Relaxed structures from a DFT study of Si substituting for Cu at the metastable form of the coincidence interface of Al-terminated θ-CuAl2(001) with Ta-terminated WC-type TaN(0001)

They can include metastable forms and reference structures, such as a clean host or a free molecule. Learned potentials proposed many of the starting structures, and made any amorphous part.

A periodic cell (Al62Cu30N45SiTa60), relaxed in r2SCAN with the first 48 atoms held:
198
Lattice="6.0007 6.0007 0 -12.0015 6.0007 0 -0.606 -0.1212 23.9864" pbc="T T T"
Cu -1.66 2.664 0.039
Cu 0.031 4.351 0.043
Al -8.391 5.079 0.221
Al -3.814 6.517 0.208
Al -0.982 6.486 0.233
Al 1.763 6.913 0.218
Al -7.09 9.76 0.18
Al -3.794 3.675 0.252
Al -6.525 7.131 0.318
Al -4.448 9.22 0.32
Al 0.665 2.027 0.424
Al 2.387 4.179 0.419
Al 4.504 6.298 0.414
Al -0.2 8.895 1.339
N -9.244 5.205 20.308
N -4.458 6.418 20.344
N -7.236 7.208 20.335
N -5.248 9.198 20.336
N -0.849 2.811 20.407
N -3.647 3.6 20.357
N -6.449 4.395 20.377
N 1.171 4.793 20.398
N -1.64 5.608 20.356
N -12.043 5.995 20.354
N 3.167 6.791 20.399
N 0.359 7.603 20.383
N -10.034 8.004 20.353
N -2.434 8.411 20.378
N -8.046 10.007 20.364
Ta -4.007 1.992 21.831
Ta -2.058 4.021 21.84
Ta -4.83 4.807 21.794
Ta -7.667 5.622 21.779
Ta -0.032 5.969 21.827
Ta -10.415 6.375 21.762
Ta -2.847 6.792 21.793
Ta -8.406 8.381 21.798
Ta -3.663 9.628 21.781
Ta -6.42 10.367 21.802
Ta -1.217 1.165 21.878
Ta 0.796 3.179 21.876
Ta 2.786 5.175 21.927
Ta -5.641 7.603 21.858
Ta -0.816 8.777 21.917
Cu -6.507 4.689 23.848
Cu -2.725 8.471 23.845
Cu -11.469 5.581 23.948
Cu -9.609 7.434 23.943
Cu -5.804 10.914 1.932
Cu -2.852 2.018 1.953
Cu -5.314 5.351 2.046
Cu 0.628 5.542 1.978
Cu -8.264 8.472 1.955
Cu -2.624 8.063 2.067
Al -1.328 3.989 2.436
Al -9.704 6.347 2.535
Al -0.577 1.201 3.006
Al 1.446 3.243 3.023
Al -7.734 4.404 3.21
Al -4.566 9.206 3.248
Al -3.248 5.993 3.335
Al -6.517 7.264 3.261
Al -7.689 10.349 3.329
Al -4.57 3.231 3.358
Al 2.475 6.199 3.392
Al -0.53 7.307 3.404
Cu -2.499 2.316 4.299
Cu 0.375 5.196 4.332
Cu -8.641 8.148 4.302
Cu -5.525 11.278 4.288
Cu -5.572 5.26 4.388
Cu -2.584 8.275 4.455
Al -0.467 3.172 5.525
Al 4.401 6.222 5.527
Al -10.641 7.25 5.521
Al -4.615 7.303 5.533
Al -6.606 9.185 5.478
Al -6.583 3.244 5.587
Al 2.419 4.238 5.585
Al -3.457 4.329 5.617
Al -7.665 6.138 5.595
Al 1.352 7.338 5.624
Al -3.55 10.304 5.616
Al -1.659 6.269 5.698
Cu -2.521 2.25 6.667
Cu -5.512 5.252 6.74
Cu 0.405 5.256 6.734
Cu -8.648 8.185 6.725
Cu -5.63 11.265 6.731
Cu -2.658 8.345 6.983
Al -5.074 8.982 7.65
Al -7.77 10.288 7.819
Al -4.491 3.226 7.92
Al -1.585 4.277 7.949
Al -0.519 7.439 7.864
Al -0.432 1.302 7.994
Al -9.566 6.158 8.023
Al -3.491 6.3 8.015
Al 2.385 6.264 8.036
Al -6.731 7.027 8.031
Al -7.301 4.191 8.076
Al 1.389 3.37 8.193
Cu -2.495 2.247 9.001
Cu -5.313 5.193 9.127
Cu 0.163 5.546 9.112
Cu -8.555 8.246 9.145
Cu -3.408 9.79 9.077
Cu -5.734 10.977 9.12
Al -3.691 3.583 10.745
Al -7.918 10.054 10.74
Al -0.888 2.835 10.751
Al -1.639 5.573 10.802
Al -4.369 6.474 10.844
Al 3.153 6.798 10.841
Al -7.106 7.098 10.778
Al 0.356 7.516 10.77
Al -10.181 7.978 10.842
Al -5.15 9.196 10.82
Al -6.602 4.351 10.875
Al 1.313 4.673 10.896
Al -9.282 5.347 10.866
Al -2.407 8.372 10.85
Si -12.049 6.093 11.075
Ta -1.24 1.194 13.126
Ta -4.045 1.988 13.087
Ta 0.76 3.187 13.116
Ta -2.041 3.987 13.077
Ta -4.828 4.788 13.114
Ta 2.788 5.185 13.105
Ta -7.626 5.604 13.098
Ta -0.026 5.978 13.136
Ta -10.421 6.394 13.136
Ta -2.818 6.785 13.114
Ta -5.62 7.599 13.088
Ta -8.425 8.399 13.098
Ta -0.823 8.781 13.105
Ta -3.613 9.598 13.144
Ta -6.412 10.384 13.125
N -0.849 2.805 14.583
N -3.645 3.596 14.569
N -6.439 4.398 14.57
N 1.17 4.792 14.579
N -9.235 5.206 14.586
N -1.638 5.597 14.577
N -12.043 6.004 14.586
N -4.437 6.403 14.571
N 3.157 6.798 14.58
N -7.235 7.209 14.565
N 0.359 7.592 14.581
N -10.036 8.012 14.579
N -2.43 8.396 14.577
N -5.229 9.201 14.58
N -8.039 10 14.575
Ta -1.24 1.199 16.028
Ta -4.037 1.994 16.019
Ta 0.763 3.199 16.026
Ta -2.038 3.995 16.017
Ta -4.834 4.794 16.011
Ta 2.764 5.197 16.025
Ta -7.632 5.599 16.01
Ta -0.034 5.994 16.024
Ta -10.437 6.401 16.02
Ta -2.833 6.794 16.017
Ta -5.633 7.598 16.009
Ta -8.434 8.4 16.011
Ta -0.832 8.795 16.02
Ta -3.631 9.597 16.016
Ta -6.435 10.4 16.018
N -0.841 2.801 17.483
N -3.639 3.596 17.472
N -6.437 4.396 17.467
N 1.163 4.799 17.485
N -9.237 5.201 17.457
N -1.637 5.598 17.474
N -12.045 6.004 17.469
N -4.439 6.4 17.463
N 3.16 6.8 17.484
N -7.237 7.202 17.458
N 0.363 7.599 17.479
N -10.041 8.008 17.468
N -2.432 8.399 17.47
N -5.239 9.2 17.461
N -8.042 10.005 17.47
Ta -1.239 1.2 18.945
Ta -4.038 1.995 18.936
Ta 0.761 3.2 18.944
Ta -2.037 3.998 18.931
Ta -4.838 4.796 18.918
Ta 2.763 5.199 18.947
Ta -7.634 5.596 18.904
Ta -0.034 5.998 18.936
Ta -10.44 6.402 18.904
Ta -2.835 6.799 18.919
Ta -5.637 7.599 18.912
Ta -8.437 8.401 18.913
Ta -0.835 8.797 18.941
Ta -3.634 9.597 18.906
Ta -6.439 10.4 18.916

A periodic cell (Al62Cu30N45SiTa60), relaxed in r2SCAN with the first 48 atoms held:
198
Lattice="6.0007 6.0007 0 -12.0015 6.0007 0 -0.606 -0.1212 23.9864" pbc="T T T"
Cu -1.66 2.664 0.039
Cu 0.031 4.351 0.043
Al -8.391 5.079 0.221
Al -3.814 6.517 0.208
Al -0.982 6.486 0.233
Al 1.763 6.913 0.218
Al -7.09 9.76 0.18
Al -3.794 3.675 0.252
Al -6.525 7.131 0.318
Al -4.448 9.22 0.32
Al 0.665 2.027 0.424
Al 2.387 4.179 0.419
Al 4.504 6.298 0.414
Al -0.2 8.895 1.339
N -9.244 5.205 20.308
N -4.458 6.418 20.344
N -7.236 7.208 20.335
N -5.248 9.198 20.336
N -0.849 2.811 20.407
N -3.647 3.6 20.357
N -6.449 4.395 20.377
N 1.171 4.793 20.398
N -1.64 5.608 20.356
N -12.043 5.995 20.354
N 3.167 6.791 20.399
N 0.359 7.603 20.383
N -10.034 8.004 20.353
N -2.434 8.411 20.378
N -8.046 10.007 20.364
Ta -4.007 1.992 21.831
Ta -2.058 4.021 21.84
Ta -4.83 4.807 21.794
Ta -7.667 5.622 21.779
Ta -0.032 5.969 21.827
Ta -10.415 6.375 21.762
Ta -2.847 6.792 21.793
Ta -8.406 8.381 21.798
Ta -3.663 9.628 21.781
Ta -6.42 10.367 21.802
Ta -1.217 1.165 21.878
Ta 0.796 3.179 21.876
Ta 2.786 5.175 21.927
Ta -5.641 7.603 21.858
Ta -0.816 8.777 21.917
Cu -6.507 4.689 23.848
Cu -2.725 8.471 23.845
Cu -11.469 5.581 23.948
Cu -9.609 7.434 23.943
Cu -8.251 8.471 1.949
Cu -5.789 10.901 1.921
Cu -2.84 2.017 1.952
Cu -5.312 5.341 2.046
Cu 0.637 5.533 1.975
Cu -2.609 8.052 2.062
Al -1.317 3.989 2.453
Al -9.687 6.342 2.534
Al -0.562 1.192 2.993
Al 1.46 3.238 3.018
Al -7.712 4.405 3.206
Al -6.49 7.26 3.243
Al -4.54 9.202 3.239
Al -3.232 5.981 3.315
Al -7.669 10.351 3.319
Al -4.555 3.229 3.353
Al 2.494 6.193 3.378
Al -0.511 7.3 3.394
Cu -2.485 2.308 4.298
Cu 0.409 5.21 4.332
Cu -8.602 8.152 4.293
Cu -5.498 11.275 4.27
Cu -5.551 5.25 4.391
Cu -2.549 8.271 4.45
Al -6.562 9.176 5.444
Al -0.451 3.198 5.475
Al 4.425 6.205 5.521
Al -10.605 7.265 5.458
Al -4.567 7.272 5.498
Al -6.548 3.239 5.594
Al 2.447 4.243 5.569
Al -3.429 4.335 5.617
Al -7.616 6.15 5.599
Al 1.388 7.335 5.627
Al -3.509 10.302 5.587
Al -1.617 6.263 5.69
Cu -2.486 2.252 6.663
Cu 0.445 5.258 6.743
Cu -8.607 8.201 6.713
Cu -5.585 11.271 6.715
Cu -5.484 5.259 6.752
Cu -2.623 8.336 6.986
Al -5.009 8.914 7.595
Al -0.324 1.453 7.83
Al -7.735 10.252 7.813
Al -4.432 3.219 7.921
Al -9.393 6.145 7.915
Al -0.473 7.45 7.853
Al -1.533 4.255 7.972
Al 2.436 6.24 8.037
Al -3.447 6.267 8.014
Al -7.268 4.177 8.092
Al -6.684 7.027 8.083
Al 1.448 3.414 8.207
Cu -2.422 2.197 8.999
Si -5.566 11.071 9.023
Cu -5.262 5.148 9.147
Cu 0.19 5.568 9.123
Cu -3.411 9.807 9.09
Cu -8.539 8.258 9.166
Al -3.673 3.562 10.735
Al -0.88 2.797 10.793
Al -1.64 5.561 10.795
Al -4.38 6.497 10.845
Al 3.19 6.758 10.849
Al -7.115 7.118 10.805
Al 0.367 7.518 10.773
Al -10.252 7.909 10.83
Al -2.409 8.367 10.849
Al -7.894 10.093 10.767
Al -6.628 4.363 10.872
Al 1.335 4.635 10.892
Al -9.305 5.375 10.894
Al -5.179 9.23 10.869
Cu -12.11 6.099 10.975
Ta -1.237 1.19 13.144
Ta -4.045 1.982 13.087
Ta 0.754 3.188 13.119
Ta -2.044 3.989 13.083
Ta -4.83 4.784 13.108
Ta 2.775 5.186 13.113
Ta -7.629 5.604 13.106
Ta -0.032 5.978 13.135
Ta -10.434 6.397 13.142
Ta -2.823 6.786 13.113
Ta -5.623 7.594 13.102
Ta -8.44 8.4 13.103
Ta -0.827 8.782 13.103
Ta -3.62 9.6 13.146
Ta -6.424 10.387 13.132
N -0.852 2.805 14.589
N -3.648 3.595 14.569
N -6.44 4.398 14.571
N 1.163 4.795 14.59
N -9.24 5.205 14.589
N -1.64 5.598 14.579
N -12.05 6.002 14.592
N -4.44 6.401 14.573
N 3.152 6.799 14.587
N -7.243 7.212 14.571
N 0.356 7.591 14.58
N -10.043 8.011 14.584
N -2.434 8.396 14.581
N -5.235 9.203 14.584
N -8.044 9.999 14.58
Ta -1.243 1.199 16.03
Ta -4.04 1.994 16.02
Ta 0.759 3.199 16.03
Ta -2.041 3.996 16.019
Ta -4.837 4.794 16.012
Ta 2.76 5.197 16.03
Ta -7.635 5.598 16.012
Ta -0.037 5.994 16.026
Ta -10.44 6.4 16.021
Ta -2.835 6.794 16.018
Ta -5.636 7.598 16.012
Ta -8.438 8.4 16.014
Ta -0.834 8.795 16.02
Ta -3.634 9.597 16.018
Ta -6.439 10.399 16.02
N -0.844 2.802 17.486
N -3.641 3.597 17.473
N -6.439 4.396 17.467
N 1.16 4.8 17.488
N -9.239 5.201 17.459
N -1.639 5.598 17.476
N -12.048 6.004 17.472
N -4.441 6.4 17.465
N 3.158 6.8 17.488
N -7.239 7.202 17.46
N 0.361 7.6 17.48
N -10.044 8.008 17.47
N -2.434 8.399 17.471
N -5.241 9.2 17.463
N -8.045 10.005 17.473
Ta -1.24 1.201 18.947
Ta -4.039 1.995 18.936
Ta 0.76 3.2 18.946
Ta -2.038 3.997 18.932
Ta -4.839 4.796 18.918
Ta 2.762 5.199 18.949
Ta -7.635 5.596 18.905
Ta -0.035 5.999 18.937
Ta -10.441 6.402 18.905
Ta -2.836 6.799 18.919
Ta -5.638 7.599 18.913
Ta -8.439 8.401 18.915
Ta -0.836 8.797 18.941
Ta -3.635 9.597 18.907
Ta -6.441 10.4 18.917

A periodic cell (Al62Cu30N45SiTa60), relaxed in r2SCAN with the first 48 atoms held:
198
Lattice="6.0007 6.0007 0 -12.0015 6.0007 0 -0.606 -0.1212 23.9864" pbc="T T T"
Cu -1.66 2.664 0.039
Cu 0.031 4.351 0.043
Al -8.391 5.079 0.221
Al -3.814 6.517 0.208
Al -0.982 6.486 0.233
Al 1.763 6.913 0.218
Al -7.09 9.76 0.18
Al -3.794 3.675 0.252
Al -6.525 7.131 0.318
Al -4.448 9.22 0.32
Al 0.665 2.027 0.424
Al 2.387 4.179 0.419
Al 4.504 6.298 0.414
Al -0.2 8.895 1.339
N -9.244 5.205 20.308
N -4.458 6.418 20.344
N -7.236 7.208 20.335
N -5.248 9.198 20.336
N -0.849 2.811 20.407
N -3.647 3.6 20.357
N -6.449 4.395 20.377
N 1.171 4.793 20.398
N -1.64 5.608 20.356
N -12.043 5.995 20.354
N 3.167 6.791 20.399
N 0.359 7.603 20.383
N -10.034 8.004 20.353
N -2.434 8.411 20.378
N -8.046 10.007 20.364
Ta -4.007 1.992 21.831
Ta -2.058 4.021 21.84
Ta -4.83 4.807 21.794
Ta -7.667 5.622 21.779
Ta -0.032 5.969 21.827
Ta -10.415 6.375 21.762
Ta -2.847 6.792 21.793
Ta -8.406 8.381 21.798
Ta -3.663 9.628 21.781
Ta -6.42 10.367 21.802
Ta -1.217 1.165 21.878
Ta 0.796 3.179 21.876
Ta 2.786 5.175 21.927
Ta -5.641 7.603 21.858
Ta -0.816 8.777 21.917
Cu -6.507 4.689 23.848
Cu -2.725 8.471 23.845
Cu -11.469 5.581 23.948
Cu -9.609 7.434 23.943
Cu -8.274 8.463 1.939
Cu -5.822 10.938 1.944
Cu -2.847 2.049 1.967
Cu 0.595 5.527 1.955
Cu -5.394 5.329 2.057
Cu -2.669 8.092 2.064
Al -1.374 4.022 2.451
Al -9.732 6.337 2.539
Al -0.624 1.21 3.039
Al 1.398 3.228 3
Al -7.777 4.384 3.189
Al -4.607 9.203 3.25
Al -4.612 3.21 3.347
Al 4.27 4.344 3.304
Al -3.35 6.011 3.293
Al 2.455 6.171 3.309
Al -6.554 7.245 3.252
Al -0.582 7.284 3.329
Cu 0.319 5.173 4.302
Cu -8.684 8.123 4.265
Cu -5.598 11.233 4.323
Cu -2.599 2.268 4.372
Cu -5.633 5.235 4.406
Cu -2.621 8.27 4.469
Al -10.703 7.244 5.433
Al -6.681 9.15 5.434
Al -0.567 3.121 5.476
Al 2.334 4.169 5.508
Al -1.676 6.233 5.511
Al 4.314 6.213 5.534
Al -4.692 7.312 5.485
Al 1.306 7.263 5.459
Al -6.625 3.239 5.566
Al -3.528 4.297 5.565
Al -7.718 6.122 5.588
Al -3.601 10.268 5.658
Cu 0.233 5.156 6.736
Cu -8.754 8.13 6.714
Cu -5.576 5.279 6.801
Cu -5.71 11.349 6.763
Cu -2.652 2.224 6.852
Cu -2.713 8.22 7.053
Al -5.192 9.03 7.582
Al 2.41 6.022 7.693
Al 0.134 7.872 7.729
Al -7.756 10.165 7.804
Al -9.67 6.141 8.048
Al -6.899 6.988 8.064
Al 1.496 3.437 8.194
Al -7.303 4.206 8.17
Al -3.933 4.163 8.221
Al -1.922 6.139 8.155
Al -1.188 3.628 8.28
Si -4.359 6.762 8.265
Al -1.047 0.918 8.525
Cu -3.458 9.758 9.028
Cu -3.81 1.943 9.114
Cu 0.302 5.803 9.089
Cu -5.737 10.836 9.133
Cu -8.614 8.261 9.164
Al -7.855 10.082 10.746
Al -0.829 2.766 10.843
Al -6.504 4.433 10.788
Al -1.555 5.558 10.831
Al -4.42 6.384 10.781
Al -7.211 7.141 10.819
Al 0.398 7.591 10.835
Al -2.391 8.392 10.825
Al -5.159 9.156 10.836
Al -3.603 3.643 10.869
Al 1.333 4.652 10.883
Al -9.409 5.317 10.859
Al 3.276 6.718 10.886
Al -10.218 7.924 10.869
Cu -0.173 0.241 10.979
Ta -4.007 1.987 13.129
Ta 0.786 3.199 13.134
Ta -2.001 3.989 13.108
Ta -4.826 4.79 13.096
Ta 2.8 5.192 13.12
Ta -7.635 5.592 13.081
Ta 0 5.987 13.136
Ta -10.426 6.403 13.148
Ta -2.814 6.785 13.098
Ta -5.615 7.589 13.075
Ta -8.417 8.406 13.106
Ta -0.811 8.795 13.084
Ta -3.608 9.594 13.133
Ta -6.404 10.402 13.119
Ta -1.219 1.21 13.179
N -0.829 2.814 14.611
N -3.629 3.606 14.578
N -6.432 4.4 14.563
N 1.183 4.802 14.598
N -9.231 5.205 14.581
N -1.624 5.607 14.58
N -12.037 6.007 14.596
N -4.429 6.403 14.561
N 3.172 6.801 14.606
N -7.233 7.208 14.557
N 0.375 7.6 14.583
N -10.027 8.014 14.591
N -2.418 8.391 14.567
N -5.228 9.203 14.569
N -8.022 10.006 14.581
Ta -1.229 1.202 16.046
Ta -4.028 2 16.029
Ta 0.774 3.204 16.04
Ta -2.028 4.002 16.028
Ta -4.828 4.798 16.009
Ta 2.775 5.2 16.037
Ta -7.626 5.598 16.002
Ta -0.025 6 16.029
Ta -10.428 6.402 16.022
Ta -2.825 6.797 16.011
Ta -5.627 7.598 16.001
Ta -8.425 8.401 16.013
Ta -0.825 8.797 16.014
Ta -3.625 9.596 16.008
Ta -6.426 10.4 16.017
N -0.834 2.806 17.493
N -3.635 3.602 17.476
N -6.433 4.397 17.463
N 1.169 4.804 17.493
N -9.231 5.2 17.455
N -1.632 5.603 17.477
N -12.038 6.004 17.475
N -4.434 6.402 17.46
N 3.166 6.803 17.494
N -7.231 7.202 17.455
N 0.367 7.604 17.482
N -10.034 8.008 17.472
N -2.428 8.4 17.466
N -5.233 9.199 17.458
N -8.036 10.005 17.473
Ta -4.035 1.997 18.939
Ta 0.765 3.201 18.949
Ta -2.035 4 18.935
Ta -4.836 4.798 18.917
Ta -7.632 5.596 18.902
Ta -0.031 6.001 18.939
Ta -10.436 6.401 18.905
Ta -2.833 6.801 18.917
Ta -5.634 7.599 18.909
Ta -8.434 8.401 18.914
Ta -0.833 8.799 18.939
Ta -3.631 9.597 18.904
Ta -6.436 10.399 18.916
Ta -1.235 1.201 18.951
Ta 2.767 5.2 18.952

A periodic cell (Al62Cu30N45SiTa60), relaxed in r2SCAN with the first 48 atoms held:
198
Lattice="6.0007 6.0007 0 -12.0015 6.0007 0 -0.606 -0.1212 23.9864" pbc="T T T"
Cu -1.66 2.664 0.039
Cu 0.031 4.351 0.043
Al -8.391 5.079 0.221
Al -3.814 6.517 0.208
Al -0.982 6.486 0.233
Al 1.763 6.913 0.218
Al -7.09 9.76 0.18
Al -3.794 3.675 0.252
Al -6.525 7.131 0.318
Al -4.448 9.22 0.32
Al 0.665 2.027 0.424
Al 2.387 4.179 0.419
Al 4.504 6.298 0.414
Al -0.2 8.895 1.339
N -9.244 5.205 20.308
N -4.458 6.418 20.344
N -7.236 7.208 20.335
N -5.248 9.198 20.336
N -0.849 2.811 20.407
N -3.647 3.6 20.357
N -6.449 4.395 20.377
N 1.171 4.793 20.398
N -1.64 5.608 20.356
N -12.043 5.995 20.354
N 3.167 6.791 20.399
N 0.359 7.603 20.383
N -10.034 8.004 20.353
N -2.434 8.411 20.378
N -8.046 10.007 20.364
Ta -4.007 1.992 21.831
Ta -2.058 4.021 21.84
Ta -4.83 4.807 21.794
Ta -7.667 5.622 21.779
Ta -0.032 5.969 21.827
Ta -10.415 6.375 21.762
Ta -2.847 6.792 21.793
Ta -8.406 8.381 21.798
Ta -3.663 9.628 21.781
Ta -6.42 10.367 21.802
Ta -1.217 1.165 21.878
Ta 0.796 3.179 21.876
Ta 2.786 5.175 21.927
Ta -5.641 7.603 21.858
Ta -0.816 8.777 21.917
Cu -6.507 4.689 23.848
Cu -2.725 8.471 23.845
Cu -11.469 5.581 23.948
Cu -9.609 7.434 23.943
Cu -5.805 10.901 1.934
Cu -2.842 2.015 1.958
Cu -5.315 5.351 2.048
Cu 0.635 5.532 1.979
Cu -8.272 8.466 1.964
Cu -2.61 8.039 2.058
Al -1.31 3.972 2.47
Al -9.69 6.338 2.536
Al -0.582 1.177 2.992
Al 1.463 3.224 3.044
Al -7.714 4.393 3.189
Al -4.559 9.183 3.229
Al -3.242 5.974 3.332
Al -6.523 7.264 3.27
Al -4.55 3.229 3.352
Al 2.499 6.173 3.38
Al -0.512 7.298 3.397
Al -7.675 10.317 3.358
Cu -2.501 2.283 4.323
Cu 0.4 5.194 4.33
Cu -8.634 8.134 4.343
Cu -5.497 11.277 4.279
Cu -5.569 5.255 4.386
Cu -2.563 8.254 4.444
Al -0.483 3.189 5.507
Al 4.428 6.209 5.512
Al -4.592 7.287 5.53
Al -6.607 9.148 5.513
Al -6.538 3.211 5.569
Al 2.434 4.22 5.621
Al -3.429 4.294 5.617
Al -7.647 6.127 5.614
Al -10.645 7.276 5.558
Al 1.394 7.302 5.629
Al -3.532 10.27 5.558
Al -1.653 6.247 5.686
Cu -2.486 2.198 6.707
Cu -5.463 5.217 6.729
Cu 0.394 5.258 6.729
Cu -5.615 11.242 6.696
Cu -8.649 8.165 6.841
Cu -2.623 8.317 6.965
Al -4.988 8.98 7.638
Al -7.716 10.351 7.818
Al -4.498 3.221 7.917
Al -9.476 5.939 7.864
Al -0.495 7.414 7.863
Al -7.254 4.172 8.038
Al -1.611 4.255 7.971
Al -3.474 6.28 8.024
Al -6.62 7.021 7.999
Al 1.213 3.32 8.115
Al 2.37 6.197 8.085
Al -0.443 1.185 8.163
Cu -2.552 2.229 9.026
Cu 0.146 5.506 9.121
Cu -3.296 9.702 9.123
Cu -5.569 10.912 9.082
Cu -5.319 5.194 9.154
Si -8.565 8.257 9.2
Al -7.8 10.204 10.727
Al 1.615 1.879 10.818
Al -0.924 2.838 10.777
Al -3.71 3.589 10.759
Al -6.677 4.296 10.843
Al -1.633 5.551 10.815
Al -4.33 6.466 10.847
Al -7.012 6.995 10.766
Al 0.379 7.487 10.759
Al -5.154 9.189 10.82
Al 1.358 4.631 10.876
Al -9.391 5.356 10.86
Al 3.193 6.779 10.868
Al -2.383 8.299 10.874
Cu -0.176 0.182 10.979
Ta -4.044 1.98 13.094
Ta 0.759 3.192 13.111
Ta -2.042 3.988 13.09
Ta -4.839 4.785 13.104
Ta 2.786 5.188 13.106
Ta -7.638 5.602 13.082
Ta -0.026 5.977 13.136
Ta -10.431 6.403 13.142
Ta -2.82 6.776 13.126
Ta -5.621 7.596 13.082
Ta -8.435 8.405 13.075
Ta -0.821 8.776 13.108
Ta -3.614 9.595 13.139
Ta -6.412 10.392 13.117
Ta -1.236 1.202 13.154
N -0.847 2.809 14.593
N -3.65 3.598 14.571
N -6.445 4.399 14.567
N 1.17 4.795 14.586
N -9.239 5.203 14.581
N -1.635 5.597 14.584
N -12.046 6.004 14.586
N -4.442 6.401 14.571
N 3.155 6.797 14.589
N -7.243 7.214 14.552
N 0.358 7.589 14.585
N -10.035 8.014 14.575
N -2.43 8.393 14.581
N -5.231 9.205 14.574
N -8.034 9.997 14.568
Ta -1.24 1.199 16.031
Ta -4.039 1.994 16.022
Ta 0.764 3.2 16.027
Ta -2.039 3.996 16.021
Ta -4.837 4.795 16.009
Ta 2.765 5.197 16.027
Ta -7.634 5.599 16.003
Ta -0.034 5.993 16.027
Ta -10.437 6.402 16.016
Ta -2.835 6.794 16.019
Ta -5.635 7.598 16.003
Ta -8.434 8.4 16.004
Ta -0.833 8.795 16.02
Ta -3.632 9.597 16.012
Ta -6.436 10.399 16.013
N -0.841 2.802 17.486
N -3.641 3.597 17.473
N -6.439 4.397 17.465
N 1.163 4.8 17.487
N -9.237 5.201 17.454
N -1.638 5.598 17.476
N -12.045 6.004 17.469
N -4.441 6.4 17.463
N 3.16 6.8 17.487
N -7.238 7.203 17.453
N 0.362 7.6 17.481
N -10.041 8.008 17.466
N -2.434 8.399 17.47
N -5.24 9.2 17.458
N -8.042 10.004 17.468
Ta -1.239 1.2 18.946
Ta -4.038 1.995 18.937
Ta 0.761 3.2 18.945
Ta -2.038 3.998 18.932
Ta -4.839 4.797 18.917
Ta 2.763 5.199 18.948
Ta -7.635 5.597 18.902
Ta -0.034 5.999 18.937
Ta -10.44 6.402 18.903
Ta -2.836 6.8 18.919
Ta -5.638 7.599 18.91
Ta -8.438 8.401 18.911
Ta -0.836 8.798 18.941
Ta -3.635 9.597 18.905
Ta -6.44 10.4 18.914
